Relaxed structures from a DFT study of the aqueous equilibrium [HfF(OH)5]²⁻ + HF ⇌ [HfF2(OH)4]²⁻ + H2O

They can include metastable forms and fragments. Learned potentials proposed many of the starting structures.

A dissolved species (2 F, 4 H, 1 Hf and 4 O atoms, charge -2, singlet), relaxed in B3LYP-D4 in a continuum of water:
11
pbc="F F F"
Hf -0.018 0.353 -0.187
F -0.107 1.722 -1.725
F 0.942 1.784 0.966
O -0.793 -1.018 -1.565
O 1.92 -0.306 -0.684
O -1.878 1.102 0.453
O -0.151 -0.991 1.413
H -2.251 0.834 1.304
H -0.911 -1.94 -1.299
H 0.571 -1.62 1.544
H 2.676 0.079 -0.221

A dissolved species (2 F, 4 H, 1 Hf and 4 O atoms, charge -2, singlet), relaxed in B3LYP-D4 in a continuum of water:
11
pbc="F F F"
Hf -0.301 -0.034 -0.182
F -1.824 0.836 -1.278
F -1.815 -0.914 0.923
O -0.288 -1.564 -1.614
O -0.275 1.491 1.27
O 1.129 -1.171 0.857
O 1.107 1.096 -1.233
H 1.329 1.995 -0.957
H 1.48 -0.81 1.682
H 0.292 -2.332 -1.524
H -0.833 1.407 2.056

A dissolved species (2 F, 4 H, 1 Hf and 4 O atoms, charge -2, singlet), relaxed in B3LYP-D4 in a continuum of water:
11
pbc="F F F"
Hf 0.075 0.163 0.083
F -1.151 -0.34 -1.485
F 1.469 0.768 1.454
O -0.242 -1.707 1.026
O -1.552 0.781 1.264
O 0.208 2.105 -0.715
O 1.686 -0.657 -0.998
H 0.351 -2.429 0.773
H -0.362 2.37 -1.449
H 1.517 -1.193 -1.785
H -1.999 0.138 1.832

A dissolved species (2 F, 4 H, 1 Hf and 4 O atoms, charge -2, singlet), relaxed in B3LYP-D4 in a continuum of water:
11
pbc="F F F"
Hf -0.132 0.004 -0.088
F 1.804 0.264 0.538
F -2.104 -0.385 -0.457
O 0.013 -2.011 0.519
O -0.216 1.943 -0.914
O -0.766 0.727 1.788
O 0.478 -0.502 -2.043
H 0.864 -2.366 0.81
H -0.499 2.664 -0.336
H -0.121 1.093 2.408
H 0.679 -1.431 -2.225

A dissolved species (2 F, 4 H, 1 Hf and 4 O atoms, charge -2, singlet), relaxed in B3LYP-D4 in a continuum of water:
11
pbc="F F F"
Hf -0.081 0.066 -0.23
F 0.741 -0.67 -1.985
F -0.83 1.657 -1.307
O 0.832 -1.406 0.924
O -1.723 -1.176 -0.677
O -1.158 0.836 1.391
O 1.659 1.225 0.08
H 1.673 -1.242 1.371
H -1.683 -1.739 -1.461
H -1.155 0.354 2.229
H 1.724 2.095 -0.336

A dissolved species (2 F, 4 H, 1 Hf and 4 O atoms, charge -2, singlet), relaxed in B3LYP-D4 in a continuum of water:
11
pbc="F F F"
Hf -0.214 0.239 0.009
F -1.096 2.094 0.259
F -1.744 -0.594 1.132
O -1.391 -0.131 -1.691
O 0.835 0.484 1.817
O 0.701 -1.625 -0.296
O 1.248 1.25 -1.081
H -2.198 -0.659 -1.636
H 0.502 0.095 2.637
H 1.383 -1.904 0.329
H 1.974 0.75 -1.48

A dissolved species (2 F, 4 H, 1 Hf and 4 O atoms, charge -2, singlet), relaxed in B3LYP-D4 in a continuum of water:
11
pbc="F F F"
Hf -0.336 0.151 -0.073
F -1.83 0.25 -1.5
F -1.688 0.847 1.325
O 0.884 -0.537 -1.619
O 0.139 2.182 -0.376
O 1.22 0.057 1.329
O -0.924 -1.814 0.419
H 1.393 -0.791 1.76
H 1.805 -0.76 -1.429
H 0.827 2.398 -1.02
H -1.489 -1.983 1.185

A dissolved species (2 F, 4 H, 1 Hf and 4 O atoms, charge -2, singlet), relaxed in B3LYP-D4 in a continuum of water:
11
pbc="F F F"
Hf -0.211 0.224 0.341
F -2.192 0.066 0.921
F -0.043 1.881 1.554
O 1.794 0.345 -0.255
O 0.404 -0.916 2.002
O -0.772 1.55 -1.203
O -0.571 -1.47 -0.83
H 2.003 0.847 -1.054
H -1.009 1.195 -2.07
H 0.442 -1.879 1.939
H 0.155 -1.843 -1.347

A dissolved species (2 F, 4 H, 1 Hf and 4 O atoms, charge -2, singlet), relaxed in B3LYP-D4 in a continuum of water:
11
pbc="F F F"
Hf 0.006 -0.005 0.146
F 0.011 -1.227 1.82
F 1.728 0.862 0.885
O 0.007 1.429 -1.375
O -1.253 1.253 1.272
O 1.253 -1.393 -0.849
O -1.603 -0.982 -0.741
H 0.608 2.185 -1.33
H -1.496 0.987 2.169
H -1.461 -1.721 -1.349
H 2.199 -1.388 -0.647

A dissolved species with 12 outer waters (2 F, 28 H, 1 Hf and 16 O atoms, charge -2, singlet), relaxed in B3LYP-D4 in a continuum of water:
47
pbc="F F F"
Hf -0.517 -0.061 0.325
F -2.245 0.304 -0.744
F -1.867 -0.789 1.761
O -0.3 -1.87 -0.641
O -0.662 1.792 1.378
O 1.097 -0.619 1.563
O 0.624 0.986 -1.08
H 0.658 1.956 -0.969
H 1.374 0.068 2.198
H 0.379 -2.541 -0.432
H -1.436 1.92 1.954
O -2.286 4.247 -2.674
H -2.379 3.276 -2.845
H -2.922 4.662 -3.274
O 3.326 -1.449 0.216
H 2.549 -1.103 0.728
H 3.315 -0.912 -0.609
O 1.083 -3.059 2.636
H 1.743 -3.111 3.343
H 1.114 -2.114 2.3
O 1.457 1.886 3.041
H 0.644 1.924 2.464
H 1.117 1.847 3.947
O 0.302 3.745 -0.165
H 1.106 4.064 0.27
H -0.103 3.106 0.486
O 3.03 0.219 -1.986
H 2.132 0.514 -1.662
H 2.852 -0.236 -2.823
O -1.667 -3.159 3.095
H -0.689 -3.237 3.029
H -1.842 -2.317 2.626
O 1.802 -3.762 0.011
H 2.449 -3.02 -0.052
H 1.55 -3.732 0.96
O -2.522 1.548 -3.113
H -2.532 1.123 -2.226
H -1.662 1.234 -3.483
O -3.088 1.241 3.064
H -2.855 1.198 4.003
H -2.708 0.422 2.674
O -0.73 -2.132 -3.264
H -0.092 -2.79 -3.577
H -0.573 -2.069 -2.276
O -0.024 0.518 -3.717
H -0.245 -0.442 -3.675
H 0.243 0.724 -2.786

A dissolved species with 12 outer waters (2 F, 28 H, 1 Hf and 16 O atoms, charge -2, singlet), relaxed in B3LYP-D4 in a continuum of water:
47
pbc="F F F"
Hf 0.72 0.044 -0.069
F -0.64 0.982 -1.312
F -0.947 -1.054 0.602
O 1.032 -1.29 -1.674
O 0.407 1.292 1.594
O 1.971 -1.217 1.021
O 2.186 1.387 -0.662
H 2.625 1.893 0.043
H 2.128 -1.096 1.967
H 1.566 -2.082 -1.473
H -0.081 1.024 2.4
O 0.183 -5.066 0.035
H -0.571 -4.466 -0.206
H 0.13 -5.799 -0.598
O 2.484 -3.494 -0.347
H 1.695 -4.066 -0.211
H 2.344 -2.722 0.261
O 2.881 2.188 -3.09
H 2.655 1.914 -2.151
H 3.848 2.222 -3.117
O -1.032 -2.309 -3.04
H -0.657 -2.938 -3.674
H -0.242 -1.909 -2.573
O -1.824 -3.32 -0.584
H -1.551 -2.519 -0.085
H -1.636 -3.069 -1.519
O 1.881 -0.26 -4.077
H 2.267 0.606 -3.821
H 1.583 -0.645 -3.215
O -0.428 3.823 1.284
H -0.103 2.886 1.418
H -0.772 4.095 2.148
O -2.295 2.964 -0.563
H -1.703 3.384 0.107
H -1.745 2.223 -0.905
O -1.132 0.635 3.9
H -1.431 1.464 4.301
H -1.896 0.326 3.347
O 2.787 2.471 2.109
H 1.894 2.043 2.002
H 2.595 3.417 2.183
O -3.011 -0.319 2.17
H -2.31 -0.599 1.541
H -3.467 0.435 1.725
O -4.266 1.8 0.904
H -4.563 2.47 1.538
H -3.559 2.251 0.368
